Relaxed structures from a DFT study of these cases:
- a single Ru adatom on bare β-Si3N4(0001)
- a 2-atom Ru cluster on bare β-Si3N4(0001)
- a 3-atom Ru cluster on bare β-Si3N4(0001)
- a 4-atom Ru cluster on bare β-Si3N4(0001)
- a 5-atom Ru cluster on bare β-Si3N4(0001)
- a 6-atom Ru cluster on bare β-Si3N4(0001)

They can include metastable forms and reference structures, such as a clean host or a free molecule. Learned potentials proposed many of the starting structures, and made any amorphous part.

A slab (H18N60Ru2Si45, net moment 2 μB), relaxed in rev-vdW-DF2 with the first 60 atoms held:
125
Lattice="13.1581 0 0 -6.5791 11.3953 0 0 0 25.8" pbc="T T F"
H 10.907 0.976 2
H 6.859 1.36 2
H 1.971 1.461 2
H 4.328 4.775 2
H 0.28 5.159 2
H 8.55 5.26 2
H -2.251 8.573 2
H 6.859 8.957 2
H 1.971 9.058 2
H 4.547 1.866 2.36
H -0.658 2.726 2.36
H 9.269 3.005 2.36
H -2.032 5.664 2.36
H 5.922 6.525 2.36
H 2.69 6.803 2.36
H 4.547 9.463 2.36
H -0.657 10.323 2.36
H -3.889 10.601 2.36
N 8.772 0 3.197
Si 10.487 0.212 3.197
Si 7.731 1.379 3.197
Si 1.52 2.207 3.197
N -0.204 2.392 3.197
N 4.609 2.426 3.197
N 8.752 2.779 3.197
N 2.193 3.798 3.197
Si 3.908 4.011 3.197
Si 1.152 5.177 3.197
Si 8.099 6.006 3.197
N -1.97 6.225 3.197
N 6.376 6.19 3.197
N 2.173 6.577 3.197
N -4.386 7.597 3.197
Si -2.672 7.809 3.197
Si 7.731 8.975 3.197
Si 1.52 9.804 3.197
N -0.204 9.989 3.197
N 4.609 10.023 3.197
N -4.406 10.375 3.197
N 4.386 0 4.649
N 10.985 1.02 4.649
N 1.97 1.372 4.649
N 6.782 1.406 4.649
Si 5.059 1.591 4.649
Si -1.152 2.42 4.649
Si 9.251 3.586 4.649
N -2.193 3.798 4.649
N 4.406 4.818 4.649
N 0.203 5.205 4.649
N 8.549 5.171 4.649
Si -1.52 5.39 4.649
Si 5.427 6.218 4.649
Si 2.672 7.384 4.649
N 4.386 7.597 4.649
N -2.173 8.617 4.649
N 1.97 8.969 4.649
N 6.782 9.003 4.649
Si 5.059 9.188 4.649
Si -1.152 10.017 4.649
Si -3.908 11.183 4.649
Si 10.498 0.202 6.11
Si 7.739 1.4 6.089
Si 1.502 2.215 6.102
N -0.223 2.405 6.106
N 4.669 2.41 6.138
N 8.715 2.83 6.122
N 2.21 3.802 6.132
Si 3.94 3.987 6.1
Si 1.167 5.195 6.085
Si 8.052 5.997 6.091
N 6.322 6.144 6.143
N -1.9 6.242 6.117
N 2.161 6.62 6.129
N -4.372 7.572 6.115
Si -2.653 7.796 6.087
Si 7.758 8.969 6.089
Si 1.501 9.794 6.094
N -0.23 9.94 6.129
N 4.651 10.018 6.126
N -4.406 10.391 6.114
N 2.188 11.391 6.132
N 10.902 1.09 7.526
Si -1.244 2.492 7.534
N 10.909 3.865 7.544
N 0.215 5.074 7.549
N 6.833 8.822 7.526
N 6.84 1.325 7.592
N 1.961 1.404 7.556
Si 9.212 3.618 7.648
N 4.309 4.81 7.604
N 8.553 5.236 7.585
Si -1.5 5.415 7.64
N -2.278 8.649 7.584
N 2.068 9.03 7.58
Si 5.14 9.175 7.594
Si -3.909 11.206 7.604
N -2.192 11.387 7.631
Si 5.098 1.58 7.68
Si 5.396 6.194 7.699
Si 2.654 7.372 7.678
N 4.378 7.621 7.696
Si -1.149 10.001 7.666
Si 8.015 1.417 8.838
Si 3.796 3.716 8.844
Si 1.351 5.132 8.825
Si -2.735 7.572 8.826
Si 1.403 9.995 8.817
Si 7.903 6.151 8.864
N 5.082 10.296 8.949
Si 1.277 2.003 9.042
N -0.358 2.549 9.023
Si 7.724 8.995 9.02
N -4.56 10.443 9.005
Si 10.695 0.341 9.108
N 4.643 2.368 9.097
N 8.821 2.8 9.086
N -1.933 6.196 9.075
N 6.314 6.198 9.124
N 2.173 6.508 9.053
N -0.192 10.015 9.063
N 2.119 3.648 9.318
N 8.766 7.59 9.335
N 2.32 11.38 9.3
Ru 6.747 11.068 9.743
Ru 12.048 1.56 10.537

A slab (H18N60Ru3Si45, net moment 2 μB), relaxed in r2SCAN+rVV10 with the first 60 atoms held:
126
Lattice="13.1581 0 0 -6.5791 11.3953 0 0 0 25.8" pbc="T T F"
H 10.907 0.976 2
H 6.859 1.36 2
H 1.971 1.461 2
H 4.328 4.775 2
H 0.28 5.159 2
H 8.55 5.26 2
H -2.251 8.573 2
H 6.859 8.957 2
H 1.971 9.058 2
H 4.547 1.866 2.36
H -0.658 2.726 2.36
H 9.269 3.005 2.36
H -2.032 5.664 2.36
H 5.922 6.525 2.36
H 2.69 6.803 2.36
H 4.547 9.463 2.36
H -0.657 10.323 2.36
H -3.889 10.601 2.36
N 8.772 0 3.197
Si 10.487 0.212 3.197
Si 7.731 1.379 3.197
Si 1.52 2.207 3.197
N -0.204 2.392 3.197
N 4.609 2.426 3.197
N 8.752 2.779 3.197
N 2.193 3.798 3.197
Si 3.908 4.011 3.197
Si 1.152 5.177 3.197
Si 8.099 6.006 3.197
N -1.97 6.225 3.197
N 6.376 6.19 3.197
N 2.173 6.577 3.197
N -4.386 7.597 3.197
Si -2.672 7.809 3.197
Si 7.731 8.975 3.197
Si 1.52 9.804 3.197
N -0.204 9.989 3.197
N 4.609 10.023 3.197
N -4.406 10.375 3.197
N 4.386 0 4.649
N 10.985 1.02 4.649
N 1.97 1.372 4.649
N 6.782 1.406 4.649
Si 5.059 1.591 4.649
Si -1.152 2.42 4.649
Si 9.251 3.586 4.649
N -2.193 3.798 4.649
N 4.406 4.818 4.649
N 0.203 5.205 4.649
N 8.549 5.171 4.649
Si -1.52 5.39 4.649
Si 5.427 6.218 4.649
Si 2.672 7.384 4.649
N 4.386 7.597 4.649
N -2.173 8.617 4.649
N 1.97 8.969 4.649
N 6.782 9.003 4.649
Si 5.059 9.188 4.649
Si -1.152 10.017 4.649
Si -3.908 11.183 4.649
N 8.768 0.006 6.123
Si 10.496 0.192 6.1
Si 7.75 1.413 6.076
Si 1.497 2.209 6.099
N -0.225 2.39 6.1
N 4.664 2.416 6.119
N 8.735 2.835 6.121
N 2.2 3.799 6.125
Si 3.927 3.979 6.077
Si 1.159 5.191 6.076
Si 8.061 6.005 6.077
N 6.337 6.149 6.12
N -1.92 6.231 6.11
N 2.141 6.616 6.109
N 8.768 7.591 6.122
Si -2.663 7.794 6.074
Si 7.744 8.994 6.096
Si 1.504 9.804 6.075
N -0.22 9.94 6.107
N 4.619 10.005 6.102
N -4.394 10.392 6.099
N 10.951 1.016 7.545
N 1.988 1.395 7.538
Si -1.218 2.442 7.542
N -2.282 8.666 7.544
N 6.8 8.988 7.54
Si 5.066 9.123 7.548
Si -3.844 11.226 7.536
N 4.434 0.006 7.565
N 6.845 1.35 7.564
Si 5.117 1.586 7.641
Si 9.224 3.639 7.65
N 10.941 3.829 7.587
N 4.329 4.79 7.568
N 0.215 5.083 7.552
N 8.567 5.26 7.569
Si -1.512 5.409 7.637
Si 5.395 6.176 7.646
Si 2.65 7.383 7.635
N 4.369 7.561 7.576
N 2.062 9.038 7.551
Si -1.139 9.998 7.631
Si 8.009 1.454 8.802
Si 3.831 3.728 8.803
Si 1.391 5.17 8.775
Si 7.894 6.228 8.801
Si -2.791 7.613 8.775
Si 1.394 10.009 8.774
N -0.243 2.375 8.968
N -1.994 6.24 9.016
N 2.178 6.548 9.015
N -0.193 9.994 9.018
N 4.621 9.964 8.992
N -4.33 10.422 8.979
Si 10.644 0.219 9.081
Si 1.459 2.043 9.074
N 4.625 2.356 9.054
N 8.783 2.835 9.056
N 6.31 6.214 9.056
Si 7.662 9.154 9.056
N 8.844 0.017 9.266
N 2.169 3.711 9.271
N 8.714 7.676 9.266
Ru 12.47 1.15 10.373
Ru 5.952 10.164 10.376
Ru 1.595 0.083 10.462

A slab (H18N60Ru3Si45, net moment 4 μB), relaxed in r2SCAN+rVV10 with the first 60 atoms held:
126
Lattice="13.1581 0 0 -6.5791 11.3953 0 0 0 25.8" pbc="T T F"
H 10.907 0.976 2
H 6.859 1.36 2
H 1.971 1.461 2
H 4.328 4.775 2
H 0.28 5.159 2
H 8.55 5.26 2
H -2.251 8.573 2
H 6.859 8.957 2
H 1.971 9.058 2
H 4.547 1.866 2.36
H -0.658 2.726 2.36
H 9.269 3.005 2.36
H -2.032 5.664 2.36
H 5.922 6.525 2.36
H 2.69 6.803 2.36
H 4.547 9.463 2.36
H -0.657 10.323 2.36
H -3.889 10.601 2.36
N 8.772 0 3.197
Si 10.487 0.212 3.197
Si 7.731 1.379 3.197
Si 1.52 2.207 3.197
N -0.204 2.392 3.197
N 4.609 2.426 3.197
N 8.752 2.779 3.197
N 2.193 3.798 3.197
Si 3.908 4.011 3.197
Si 1.152 5.177 3.197
Si 8.099 6.006 3.197
N -1.97 6.225 3.197
N 6.376 6.19 3.197
N 2.173 6.577 3.197
N -4.386 7.597 3.197
Si -2.672 7.809 3.197
Si 7.731 8.975 3.197
Si 1.52 9.804 3.197
N -0.204 9.989 3.197
N 4.609 10.023 3.197
N -4.406 10.375 3.197
N 4.386 0 4.649
N 10.985 1.02 4.649
N 1.97 1.372 4.649
N 6.782 1.406 4.649
Si 5.059 1.591 4.649
Si -1.152 2.42 4.649
Si 9.251 3.586 4.649
N -2.193 3.798 4.649
N 4.406 4.818 4.649
N 0.203 5.205 4.649
N 8.549 5.171 4.649
Si -1.52 5.39 4.649
Si 5.427 6.218 4.649
Si 2.672 7.384 4.649
N 4.386 7.597 4.649
N -2.173 8.617 4.649
N 1.97 8.969 4.649
N 6.782 9.003 4.649
Si 5.059 9.188 4.649
Si -1.152 10.017 4.649
Si -3.908 11.183 4.649
N 8.757 0.007 6.12
Si 10.476 0.192 6.087
Si 7.747 1.416 6.077
Si 1.491 2.178 6.115
N -0.223 2.414 6.091
N 4.659 2.419 6.113
N 8.743 2.831 6.119
Si 3.929 3.982 6.08
Si 1.165 5.174 6.076
Si 8.055 6.008 6.079
N -1.933 6.233 6.104
N 6.33 6.17 6.125
N 2.151 6.605 6.11
Si -2.672 7.8 6.075
Si 7.748 9.027 6.106
Si 1.504 9.803 6.075
N -0.214 9.936 6.1
N 4.61 10.006 6.085
N -4.358 10.382 6.099
N 2.204 3.767 6.152
N 8.744 7.602 6.15
N 4.467 0.014 7.527
N 10.927 1.063 7.501
Si -1.236 2.487 7.513
N 0.215 5.072 7.539
N -2.252 8.651 7.529
N 1.858 1.258 7.573
N 6.844 1.374 7.565
Si 5.115 1.593 7.63
Si 9.228 3.635 7.644
N -2.215 3.862 7.607
N 4.315 4.811 7.566
N 8.569 5.242 7.554
Si -1.499 5.436 7.636
Si 2.646 7.388 7.639
N 4.372 7.591 7.619
N 2.068 9.046 7.553
Si 5.021 9.167 7.586
N 6.814 9.198 7.608
Si -1.128 9.993 7.623
Si -3.789 11.143 7.598
Si 5.391 6.189 7.657
Ru 13.006 0.002 8.27
Si 7.99 1.46 8.814
Si 3.795 3.745 8.796
Si 1.376 5.181 8.772
Si 7.911 6.188 8.803
Si -2.738 7.62 8.791
Si 1.385 10.014 8.775
N -0.246 2.146 8.883
N 4.78 10.215 8.877
N 4.576 2.363 9.02
N 6.328 6.215 9.042
N -1.914 6.261 9.03
N 2.162 6.559 9.014
N -0.199 9.983 9.016
N -4.096 10.275 9.026
N 8.802 2.825 9.054
Si 10.606 0.303 9.151
Si 1.482 1.992 9.191
Si 7.822 9.111 9.151
N 8.812 0.026 9.285
N 2.133 3.717 9.264
N 8.77 7.589 9.273
Ru -5.562 11.202 10.272
Ru 12.196 1.363 10.553

A slab (H18N60Ru3Si45, net moment 2 μB), relaxed in PBEsol with the first 60 atoms held:
126
Lattice="13.1581 0 0 -6.5791 11.3953 0 0 0 25.8" pbc="T T F"
H 10.907 0.976 2
H 6.859 1.36 2
H 1.971 1.461 2
H 4.328 4.775 2
H 0.28 5.159 2
H 8.55 5.26 2
H -2.251 8.573 2
H 6.859 8.957 2
H 1.971 9.058 2
H 4.547 1.866 2.36
H -0.658 2.726 2.36
H 9.269 3.005 2.36
H -2.032 5.664 2.36
H 5.922 6.525 2.36
H 2.69 6.803 2.36
H 4.547 9.463 2.36
H -0.657 10.323 2.36
H -3.889 10.601 2.36
N 8.772 0 3.197
Si 10.487 0.212 3.197
Si 7.731 1.379 3.197
Si 1.52 2.207 3.197
N -0.204 2.392 3.197
N 4.609 2.426 3.197
N 8.752 2.779 3.197
N 2.193 3.798 3.197
Si 3.908 4.011 3.197
Si 1.152 5.177 3.197
Si 8.099 6.006 3.197
N -1.97 6.225 3.197
N 6.376 6.19 3.197
N 2.173 6.577 3.197
N -4.386 7.597 3.197
Si -2.672 7.809 3.197
Si 7.731 8.975 3.197
Si 1.52 9.804 3.197
N -0.204 9.989 3.197
N 4.609 10.023 3.197
N -4.406 10.375 3.197
N 4.386 0 4.649
N 10.985 1.02 4.649
N 1.97 1.372 4.649
N 6.782 1.406 4.649
Si 5.059 1.591 4.649
Si -1.152 2.42 4.649
Si 9.251 3.586 4.649
N -2.193 3.798 4.649
N 4.406 4.818 4.649
N 0.203 5.205 4.649
N 8.549 5.171 4.649
Si -1.52 5.39 4.649
Si 5.427 6.218 4.649
Si 2.672 7.384 4.649
N 4.386 7.597 4.649
N -2.173 8.617 4.649
N 1.97 8.969 4.649
N 6.782 9.003 4.649
Si 5.059 9.188 4.649
Si -1.152 10.017 4.649
Si -3.908 11.183 4.649
N 8.769 0.007 6.138
Si 10.498 0.198 6.109
Si 7.745 1.412 6.085
Si 1.502 2.205 6.108
N -0.222 2.392 6.103
N 4.666 2.417 6.126
N 8.733 2.836 6.128
N 2.201 3.799 6.142
Si 3.929 3.984 6.086
Si 1.153 5.188 6.085
Si 8.063 6.002 6.085
N 6.337 6.147 6.127
N -1.919 6.235 6.115
N 2.138 6.615 6.115
N 8.767 7.59 6.137
Si -2.663 7.8 6.083
Si 7.738 8.992 6.104
Si 1.51 9.801 6.084
N -0.217 9.937 6.112
N 4.617 10.007 6.107
N -4.396 10.39 6.103
Si -1.212 2.451 7.548
Si -3.841 11.217 7.545
N 4.438 0.007 7.572
N 10.956 1.022 7.556
N 6.842 1.349 7.577
N 1.988 1.391 7.554
N 10.937 3.834 7.593
N 4.33 4.793 7.581
N 0.204 5.074 7.561
N 8.569 5.256 7.581
Si -1.524 5.418 7.648
Si 2.648 7.369 7.646
N 4.368 7.558 7.588
N -2.284 8.68 7.553
N 2.079 9.034 7.561
N 6.793 8.984 7.551
Si 5.058 9.125 7.559
Si -1.127 10.003 7.641
Si 5.111 1.592 7.654
Si 9.221 3.63 7.662
Si 5.404 6.177 7.66
Si 8.021 1.445 8.813
Si 3.821 3.725 8.816
Si 1.389 5.157 8.784
Si 7.896 6.236 8.813
Si -2.802 7.62 8.784
Si 1.405 10.015 8.783
N -0.245 2.387 8.985
N -2.004 6.241 9.039
N 2.183 6.539 9.038
N -0.188 10.002 9.041
N 4.641 9.968 9.022
N -4.33 10.42 8.997
Si 10.664 0.241 9.11
Si 1.462 2.027 9.101
N 4.614 2.345 9.083
N 8.796 2.832 9.085
N 6.306 6.222 9.086
Si 7.643 9.156 9.079
N 8.862 0.014 9.299
N 2.161 3.7 9.308
N 8.708 7.687 9.3
Ru -0.65 1.149 10.378
Ru 5.952 10.184 10.403
Ru 1.568 0.048 10.479

A slab (H18N60Ru3Si45, net moment 2 μB), relaxed in rev-vdW-DF2 with the first 60 atoms held:
126
Lattice="13.1581 0 0 -6.5791 11.3953 0 0 0 25.8" pbc="T T F"
H 10.907 0.976 2
H 6.859 1.36 2
H 1.971 1.461 2
H 4.328 4.775 2
H 0.28 5.159 2
H 8.55 5.26 2
H -2.251 8.573 2
H 6.859 8.957 2
H 1.971 9.058 2
H 4.547 1.866 2.36
H -0.658 2.726 2.36
H 9.269 3.005 2.36
H -2.032 5.664 2.36
H 5.922 6.525 2.36
H 2.69 6.803 2.36
H 4.547 9.463 2.36
H -0.657 10.323 2.36
H -3.889 10.601 2.36
N 8.772 0 3.197
Si 10.487 0.212 3.197
Si 7.731 1.379 3.197
Si 1.52 2.207 3.197
N -0.204 2.392 3.197
N 4.609 2.426 3.197
N 8.752 2.779 3.197
N 2.193 3.798 3.197
Si 3.908 4.011 3.197
Si 1.152 5.177 3.197
Si 8.099 6.006 3.197
N -1.97 6.225 3.197
N 6.376 6.19 3.197
N 2.173 6.577 3.197
N -4.386 7.597 3.197
Si -2.672 7.809 3.197
Si 7.731 8.975 3.197
Si 1.52 9.804 3.197
N -0.204 9.989 3.197
N 4.609 10.023 3.197
N -4.406 10.375 3.197
N 4.386 0 4.649
N 10.985 1.02 4.649
N 1.97 1.372 4.649
N 6.782 1.406 4.649
Si 5.059 1.591 4.649
Si -1.152 2.42 4.649
Si 9.251 3.586 4.649
N -2.193 3.798 4.649
N 4.406 4.818 4.649
N 0.203 5.205 4.649
N 8.549 5.171 4.649
Si -1.52 5.39 4.649
Si 5.427 6.218 4.649
Si 2.672 7.384 4.649
N 4.386 7.597 4.649
N -2.173 8.617 4.649
N 1.97 8.969 4.649
N 6.782 9.003 4.649
Si 5.059 9.188 4.649
Si -1.152 10.017 4.649
Si -3.908 11.183 4.649
N 8.77 0.008 6.137
Si 10.5 0.198 6.114
Si 7.746 1.413 6.09
Si 1.5 2.203 6.114
N -0.225 2.39 6.11
N 4.666 2.415 6.131
N 8.734 2.837 6.133
N 2.2 3.797 6.141
Si 3.929 3.983 6.091
Si 1.155 5.189 6.09
Si 8.062 6.001 6.091
N 6.335 6.148 6.133
N -1.918 6.232 6.122
N 2.139 6.618 6.122
N 8.766 7.591 6.136
Si -2.663 7.798 6.088
Si 7.737 8.994 6.11
Si 1.509 9.802 6.089
N -0.22 9.937 6.12
N 4.621 10.005 6.114
N -4.396 10.394 6.11
N 4.434 0.006 7.582
N 10.956 1.016 7.57
N 1.982 1.393 7.567
N 6.844 1.351 7.587
Si -1.21 2.445 7.562
N 10.94 3.831 7.603
N 4.33 4.79 7.592
N 0.213 5.08 7.573
N 8.566 5.257 7.591
N 4.369 7.562 7.599
N -2.283 8.669 7.565
N 2.07 9.039 7.574
N 6.799 8.988 7.565
Si 5.063 9.13 7.573
Si -3.848 11.217 7.56
Si 5.113 1.591 7.663
Si 9.22 3.633 7.671
Si -1.516 5.415 7.659
Si 5.402 6.176 7.669
Si 2.647 7.377 7.657
Si -1.133 9.998 7.652
Si 8.001 1.452 8.847
Si 3.836 3.738 8.85
Si 1.377 5.17 8.82
Si 7.899 6.216 8.847
Si -2.785 7.623 8.82
Si 1.399 9.999 8.819
N -0.248 2.387 9.007
N 4.645 9.969 9.042
N -4.327 10.419 9.018
Si 10.656 0.238 9.128
Si 1.462 2.034 9.119
N 4.617 2.345 9.097
N 8.794 2.834 9.099
N -1.994 6.234 9.058
N 6.304 6.218 9.1
N 2.183 6.551 9.057
Si 7.651 9.151 9.097
N -0.199 9.998 9.059
N 8.849 0.014 9.314
N 2.166 3.71 9.322
N 8.713 7.676 9.315
Ru 12.483 1.157 10.422
Ru 5.958 10.154 10.447
Ru 1.586 0.067 10.519

A slab (H18N60Ru3Si45, net moment 4 μB), relaxed in PBEsol with the first 60 atoms held:
126
Lattice="13.1581 0 0 -6.5791 11.3953 0 0 0 25.8" pbc="T T F"
H 10.907 0.976 2
H 6.859 1.36 2
H 1.971 1.461 2
H 4.328 4.775 2
H 0.28 5.159 2
H 8.55 5.26 2
H -2.251 8.573 2
H 6.859 8.957 2
H 1.971 9.058 2
H 4.547 1.866 2.36
H -0.658 2.726 2.36
H 9.269 3.005 2.36
H -2.032 5.664 2.36
H 5.922 6.525 2.36
H 2.69 6.803 2.36
H 4.547 9.463 2.36
H -0.657 10.323 2.36
H -3.889 10.601 2.36
N 8.772 0 3.197
Si 10.487 0.212 3.197
Si 7.731 1.379 3.197
Si 1.52 2.207 3.197
N -0.204 2.392 3.197
N 4.609 2.426 3.197
N 8.752 2.779 3.197
N 2.193 3.798 3.197
Si 3.908 4.011 3.197
Si 1.152 5.177 3.197
Si 8.099 6.006 3.197
N -1.97 6.225 3.197
N 6.376 6.19 3.197
N 2.173 6.577 3.197
N -4.386 7.597 3.197
Si -2.672 7.809 3.197
Si 7.731 8.975 3.197
Si 1.52 9.804 3.197
N -0.204 9.989 3.197
N 4.609 10.023 3.197
N -4.406 10.375 3.197
N 4.386 0 4.649
N 10.985 1.02 4.649
N 1.97 1.372 4.649
N 6.782 1.406 4.649
Si 5.059 1.591 4.649
Si -1.152 2.42 4.649
Si 9.251 3.586 4.649
N -2.193 3.798 4.649
N 4.406 4.818 4.649
N 0.203 5.205 4.649
N 8.549 5.171 4.649
Si -1.52 5.39 4.649
Si 5.427 6.218 4.649
Si 2.672 7.384 4.649
N 4.386 7.597 4.649
N -2.173 8.617 4.649
N 1.97 8.969 4.649
N 6.782 9.003 4.649
Si 5.059 9.188 4.649
Si -1.152 10.017 4.649
Si -3.908 11.183 4.649
N 8.757 0.01 6.138
Si 10.479 0.199 6.097
Si 7.742 1.417 6.087
Si 1.495 2.171 6.123
N -0.219 2.419 6.096
N 4.66 2.421 6.119
N 8.743 2.831 6.126
Si 3.93 3.987 6.088
Si 1.161 5.17 6.085
Si 8.058 6.002 6.088
N -1.935 6.236 6.109
N 6.33 6.17 6.132
N 2.151 6.602 6.116
Si -2.676 7.806 6.083
Si 7.742 9.026 6.114
Si 1.51 9.801 6.083
N -0.211 9.936 6.105
N 4.603 10.007 6.087
N -4.353 10.375 6.102
N 2.205 3.765 6.171
N 8.74 7.6 6.167
N 4.464 0.014 7.533
N 10.934 1.067 7.517
Si -1.222 2.491 7.527
N 0.205 5.068 7.549
N -2.259 8.668 7.535
N 1.846 1.24 7.582
N 6.836 1.376 7.58
Si 5.103 1.598 7.641
N -2.212 3.864 7.624
N 4.318 4.818 7.577
N 8.572 5.236 7.569
Si -1.511 5.449 7.648
Si 2.65 7.377 7.648
N 4.376 7.595 7.63
N 2.081 9.041 7.562
Si 5.019 9.179 7.592
N 6.812 9.223 7.619
Si -1.121 10.001 7.631
Si -3.795 11.126 7.611
Si 9.231 3.623 7.659
Si 5.401 6.195 7.668
Ru 13.011 0.01 8.272
Si 7.998 1.445 8.826
Si 3.78 3.751 8.806
Si 1.376 5.177 8.781
Si 7.914 6.199 8.816
Si -2.75 7.639 8.806
Si 1.389 10.015 8.782
N -0.23 2.118 8.901
N 4.819 10.238 8.892
N 4.545 2.35 9.043
N 2.172 6.555 9.038
N -0.2 9.99 9.039
N 8.824 2.809 9.081
N 6.324 6.229 9.07
N -1.925 6.27 9.052
N -4.09 10.277 9.065
Si 10.618 0.324 9.179
Si 1.509 1.97 9.216
Si 7.798 9.124 9.177
N 8.824 0.015 9.319
N 2.123 3.713 9.296
N 8.76 7.604 9.308
Ru -5.524 11.209 10.301
Ru 12.267 1.318 10.564

A slab (H18N60Ru3Si45, net moment 4 μB), relaxed in rev-vdW-DF2 with the first 60 atoms held:
126
Lattice="13.1581 0 0 -6.5791 11.3953 0 0 0 25.8" pbc="T T F"
H 10.907 0.976 2
H 6.859 1.36 2
H 1.971 1.461 2
H 4.328 4.775 2
H 0.28 5.159 2
H 8.55 5.26 2
H -2.251 8.573 2
H 6.859 8.957 2
H 1.971 9.058 2
H 4.547 1.866 2.36
H -0.658 2.726 2.36
H 9.269 3.005 2.36
H -2.032 5.664 2.36
H 5.922 6.525 2.36
H 2.69 6.803 2.36
H 4.547 9.463 2.36
H -0.657 10.323 2.36
H -3.889 10.601 2.36
N 8.772 0 3.197
Si 10.487 0.212 3.197
Si 7.731 1.379 3.197
Si 1.52 2.207 3.197
N -0.204 2.392 3.197
N 4.609 2.426 3.197
N 8.752 2.779 3.197
N 2.193 3.798 3.197
Si 3.908 4.011 3.197
Si 1.152 5.177 3.197
Si 8.099 6.006 3.197
N -1.97 6.225 3.197
N 6.376 6.19 3.197
N 2.173 6.577 3.197
N -4.386 7.597 3.197
Si -2.672 7.809 3.197
Si 7.731 8.975 3.197
Si 1.52 9.804 3.197
N -0.204 9.989 3.197
N 4.609 10.023 3.197
N -4.406 10.375 3.197
N 4.386 0 4.649
N 10.985 1.02 4.649
N 1.97 1.372 4.649
N 6.782 1.406 4.649
Si 5.059 1.591 4.649
Si -1.152 2.42 4.649
Si 9.251 3.586 4.649
N -2.193 3.798 4.649
N 4.406 4.818 4.649
N 0.203 5.205 4.649
N 8.549 5.171 4.649
Si -1.52 5.39 4.649
Si 5.427 6.218 4.649
Si 2.672 7.384 4.649
N 4.386 7.597 4.649
N -2.173 8.617 4.649
N 1.97 8.969 4.649
N 6.782 9.003 4.649
Si 5.059 9.188 4.649
Si -1.152 10.017 4.649
Si -3.908 11.183 4.649
N 8.758 0.01 6.137
Si 10.482 0.198 6.102
Si 7.742 1.417 6.092
Si 1.495 2.172 6.129
N -0.222 2.418 6.102
N 4.659 2.418 6.125
N 8.745 2.832 6.131
Si 3.931 3.986 6.094
Si 1.161 5.172 6.091
Si 8.057 6.002 6.094
N -1.932 6.234 6.116
N 6.329 6.17 6.138
N 2.151 6.605 6.123
Si -2.674 7.804 6.089
Si 7.741 9.025 6.121
Si 1.508 9.802 6.088
N -0.214 9.935 6.112
N 4.607 10.005 6.095
N -4.357 10.38 6.109
N 2.205 3.765 6.169
N 8.742 7.6 6.165
N 4.464 0.013 7.544
N 10.933 1.063 7.53
Si -1.222 2.491 7.539
N -2.258 8.656 7.548
N 1.851 1.251 7.597
N 6.839 1.377 7.588
N -2.213 3.864 7.633
N 4.318 4.815 7.587
N 0.213 5.07 7.562
N 8.568 5.238 7.579
N 4.374 7.593 7.638
N 2.071 9.046 7.574
Si 5.021 9.177 7.606
N 6.814 9.206 7.634
Si -1.125 9.994 7.642
Si -3.796 11.13 7.621
Si 5.107 1.598 7.651
Si 9.228 3.627 7.668
Si -1.502 5.447 7.659
Si 5.399 6.192 7.678
Si 2.645 7.384 7.66
Ru 13.012 0.02 8.291
Si 3.802 3.762 8.841
Si 1.365 5.189 8.817
Si 7.915 6.179 8.849
Si -2.734 7.638 8.839
Si 1.383 9.998 8.818
Si 7.976 1.456 8.86
N -0.23 2.132 8.922
N 4.801 10.226 8.914
N 4.559 2.352 9.06
N 8.817 2.816 9.095
N 6.321 6.221 9.086
N -1.914 6.262 9.071
N 2.169 6.568 9.058
N -0.211 9.985 9.058
N -4.096 10.274 9.073
Si 10.605 0.315 9.199
Si 1.514 1.982 9.239
Si 7.797 9.114 9.205
N 8.809 0.018 9.334
N 2.134 3.725 9.312
N 8.767 7.591 9.323
Ru -5.523 11.212 10.343
Ru 12.234 1.341 10.599
